Relaxed structures: Ba2SrRuO6

In Ba2SrRuO6, one O atom in 24 was replaced by N or Cl. All runs used one cell of 40 atoms, in which the atoms and the lattice relaxed.

Ba2SrRuO6 (R-3), spin-polarized, not the ground state, relaxed in r2SCAN:
{"group": "R-3", "cell": {"a": 6.092, "c": 14.513}, "sites": [["Ba", "6c", 0, 0, 0.2528], ["O", "18f", 0.0426, 0.5751, 0.2427], ["Ru", "3b", 0, 0, 0.5], ["Sr", "3a", 0, 0, 0]]}

N substituting for O in Ba2SrRuO6 (R-3), 1 in 24, spin-polarized, not the ground state, relaxed in r2SCAN:
40
Lattice="-6.0558 3.4731 -4.8742 6.0656 3.5462 -4.833 -0.0581 -7.0729 -4.8928" pbc="T T T"
Sr -0.067 -0.097 -14.517
O -1.569 -2.338 -11.149
O 2.743 -0.268 -11.03
O -1.093 2.539 -10.918
Ba -0.034 -0.018 -10.798
Sr -0.037 -3.545 -9.739
Sr 2.94 1.717 -9.69
Ba -3.117 -1.764 -8.585
Ba 2.948 -1.752 -8.552
O -1.948 -4.293 -8.463
O 4.033 -4.331 -8.53
O 0.284 -1.554 -8.466
O 1.027 1.018 -8.538
Ba -0.068 3.418 -8.489
O -5.882 -1.627 -8.409
O -1.579 0.52 -8.348
O 4.476 0.513 -8.281
O -2.868 3.652 -8.329
O 1.537 5.717 -8.3
Ru 2.953 -5.303 -7.294
Ru -0.086 -0.07 -7.204
O -4.47 -0.527 -6.391
O -1.539 -5.883 -6.303
N -1.096 -1.059 -6.28
O 1.575 -0.429 -6.328
O 2.759 -3.724 -6.211
O -0.247 1.564 -6.209
O 5.878 1.615 -6.231
Ba 0.013 -3.711 -6.056
Ba 3.078 1.761 -6.075
O 1.953 4.208 -6.137
Ba -3.039 1.773 -6.036
O -4.2 4.276 -6.039
Sr 2.993 -1.74 -4.885
O 1.037 -2.531 -3.743
Ba 0.017 0 -3.558
O -2.69 0.18 -3.613
O 1.439 2.27 -3.381
Ru -0.015 -3.516 -2.465
Ru -3.006 1.719 -2.449

N substituting for O in Ba2SrRuO6 (R-3), 1 in 24, spin-polarized, not the ground state, relaxed in PBEsol (doubtful):
40
Lattice="-6.0301 3.4534 -4.8126 6.0407 3.5309 -4.7694 -0.0618 -7.0216 -4.8181" pbc="T T T"
Sr -0.062 -0.077 -14.318
O -1.563 -2.275 -10.966
O 2.696 -0.272 -10.868
O -1.083 2.49 -10.79
Ba -0.038 -0.017 -10.64
Sr -0.043 -3.515 -9.606
Sr 2.926 1.719 -9.554
Ba -3.097 -1.746 -8.484
O -1.961 -4.226 -8.36
O 4.014 -4.249 -8.389
Ba 2.938 -1.74 -8.438
O 0.326 -1.536 -8.355
O 1.012 1.047 -8.421
Ba -0.072 3.412 -8.389
O -5.804 -1.594 -8.323
O -1.577 0.479 -8.276
O 4.454 0.491 -8.19
O -2.796 3.645 -8.247
O 1.518 5.655 -8.212
Ru 2.937 -5.257 -7.187
Ru -0.094 -0.069 -7.113
O -4.457 -0.488 -6.275
O -1.51 -5.812 -6.203
N -1.101 -1.072 -6.177
O 1.559 -0.391 -6.209
O 2.687 -3.693 -6.102
O -0.307 1.561 -6.122
O 5.796 1.604 -6.12
Ba 0.01 -3.663 -5.965
Ba 3.065 1.759 -5.959
O -4.168 4.216 -5.981
O 1.96 4.158 -6.04
Ba -3.018 1.767 -5.945
Sr 2.978 -1.72 -4.818
O 1.024 -2.466 -3.668
O -2.648 0.19 -3.562
Ba 0.014 0.014 -3.526
O 1.438 2.232 -3.371
Ru -0.017 -3.488 -2.428
Ru -2.991 1.705 -2.416

Cl substituting for O in Ba2SrRuO6 (R-3), 1 in 24, spin-polarized, not the ground state, relaxed in r2SCAN:
40
Lattice="-6.1391 3.5316 -4.9847 6.1766 3.6613 -4.9369 -0.0959 -7.0075 -4.8228" pbc="T T T"
O -1.806 -0.717 -13.232
O -1.401 2.585 -11.336
O 2.74 -0.13 -11.151
Ba -0.109 0.189 -11.196
O 1.304 2.885 -11.217
O 4.387 -2.341 -11.09
O -3.355 -0.263 -10.969
Sr -3.153 1.807 -9.829
Sr -0.05 -3.228 -9.674
Sr 2.917 1.836 -9.744
O 0.639 -0.825 -8.848
Ba -3.453 -1.955 -8.731
Ba -0.161 3.776 -8.695
O -6.065 -1.642 -8.563
Ba 3.163 -1.682 -8.54
O 4.657 0.671 -8.535
O -1.195 1.138 -8.491
O 1.573 -4.389 -8.341
O -1.808 -4.225 -8.265
O 1.413 1.778 -8.007
Ru 0.256 0.459 -7.458
Ru 6.055 0.063 -7.354
Ru -3.089 5.323 -7.412
Cl -1.33 -1.222 -6.644
O 1.786 4.409 -6.539
O 1.552 -0.4 -6.351
O -4.484 4.316 -6.429
O -1.723 4.518 -6.29
O 5.786 1.537 -6.194
Ba -2.993 1.872 -6.114
O -0.293 1.538 -5.964
Ba 3.11 1.905 -5.975
Ba -0.016 -3.878 -5.934
Sr 6.114 3.501 -4.981
O -2.703 0.338 -3.772
Ba 0.027 0.135 -3.666
O 3.178 0.338 -3.662
O -4.434 2.438 -3.748
O 1.177 -2.619 -3.457
Ru -3.069 1.728 -2.525

Cl substituting for O in Ba2SrRuO6 (R-3), 1 in 24, spin-polarized, not the ground state, relaxed in PBEsol:
40
Lattice="-5.9196 3.6332 -4.9278 6.0215 3.7283 -4.9887 -0.0306 -7.0527 -4.7331" pbc="T T T"
Ru 0.081 3.791 -12.271
O -1.463 -2.237 -11.156
Ba -0.018 0.186 -11.105
O -1 2.713 -11.093
O 2.763 -0.158 -10.893
O -3.1 -0.112 -10.897
Sr 0.106 7.273 -9.909
Sr 2.898 1.939 -9.714
Sr 0.011 -3.289 -9.628
O 0.429 -0.961 -8.788
Ba -0.065 3.993 -8.661
Ba -3.059 -1.559 -8.605
Ba 3.075 -1.586 -8.587
O 1.568 6.15 -8.467
O -5.76 -1.482 -8.449
O 1.094 1.735 -8.351
O 4.181 -4.151 -8.325
O 4.423 0.711 -8.285
O -1.801 -4.133 -8.188
O -1.514 0.846 -8.239
Ru 0.183 0.416 -7.468
Ru 3.052 5.505 -7.447
O 1.739 -0.258 -6.568
O -4.33 -0.506 -6.385
O 1.863 4.378 -6.434
O -4.15 4.433 -6.296
Cl -0.993 -1.276 -6.249
O 5.821 1.634 -6.155
Ba -2.946 1.82 -6.05
Ba 3.066 1.967 -6.089
O -0.204 1.556 -5.975
Ba 0.09 -3.939 -5.88
Sr 2.933 -1.633 -4.9
O -2.661 0.383 -3.752
O 3.106 0.421 -3.736
O 1.068 -2.514 -3.556
Ba 0.052 0.209 -3.593
O 1.483 2.56 -3.442
Ru 2.995 1.857 -2.487
O -1.483 1.058 -1.433
